Relaxed surfaces of Lu5Pd4Si6 (C2/m)

Miller indices refer to the conventional cell with roughly a = 10.2 Å, b = 4.2 Å, c = 12.9 Å, beta = 101.0°. A slab's termination, or an adsorbate's site, needn't be the most stable one. Unless it was free, the lattice is the bulk crystal's, which may come from another functional.

A (001) slab (Lu5Pd4Si6), relaxed in RPBE:
15
Lattice="4.2776 0 0 -2.1388 5.1159 0 0 0 25.8416" pbc="T T F"
Lu 2.139 0.744 7.665
Si 0 2.689 7.745
Pd 2.139 3.783 8.322
Si 0 0.883 9.637
Lu 0 3.932 10.489
Pd 2.139 1.733 10.57
Si 2.139 3.225 12.456
Lu 0 1.062 12.921
Si 0 4.015 13.385
Pd 2.139 0.39 15.272
Lu 2.139 3.308 15.352
Si 0 1.24 16.204
Pd 0 3.457 17.52
Si 2.139 4.55 18.097
Lu 2.139 1.38 18.177

A (001) slab with C added as an adsorbate (CLu15Pd12Si18), relaxed in RPBE with the first 24 atoms held:
46
Lattice="-6.4164 5.1159 0 -6.4164 -5.1159 0 0 0 25.8416" pbc="T T F"
Lu -10.694 0.744 6.415
Lu -6.416 0.744 6.415
Lu -2.139 0.744 6.415
Si -6.416 -2.427 6.495
Si -8.555 2.689 6.495
Si -4.278 2.689 6.495
Pd -8.555 -1.333 7.072
Pd -4.278 -1.333 7.072
Pd -6.416 3.783 7.072
Si -6.416 -4.233 8.387
Si -8.555 0.883 8.387
Si -4.278 0.883 8.387
Lu -10.694 -1.184 9.239
Lu -6.416 -1.184 9.239
Lu -2.139 -1.184 9.239
Pd -8.555 -3.383 9.32
Pd -4.278 -3.383 9.32
Pd -6.416 1.733 9.32
Si -8.555 -1.891 11.206
Si -4.278 -1.891 11.206
Si -6.416 3.225 11.206
Lu -6.416 -4.054 11.671
Lu -8.555 1.062 11.671
Lu -4.278 1.062 11.671
Si -10.694 -1.106 12.126
Si -6.417 -1.093 12.146
Si -2.138 -1.093 12.146
Pd -10.694 0.316 14.048
Lu -4.278 -1.858 14.083
Lu -8.536 -1.816 14.097
Pd -6.389 0.38 14.064
Pd -2.167 0.38 14.064
Lu -6.436 3.3 14.097
Si -6.411 -3.871 14.919
Si -8.562 1.245 14.919
Si -4.278 1.226 15.018
Pd -6.386 -1.644 16.267
Pd -2.17 -1.644 16.266
Pd -4.278 3.376 16.394
Si -8.578 -0.611 16.804
Si -6.395 4.505 16.804
Si -4.278 -0.622 16.854
Lu -10.694 1.333 16.907
Lu -6.544 1.362 16.996
Lu -2.012 1.363 16.996
C -4.278 1.238 17.106
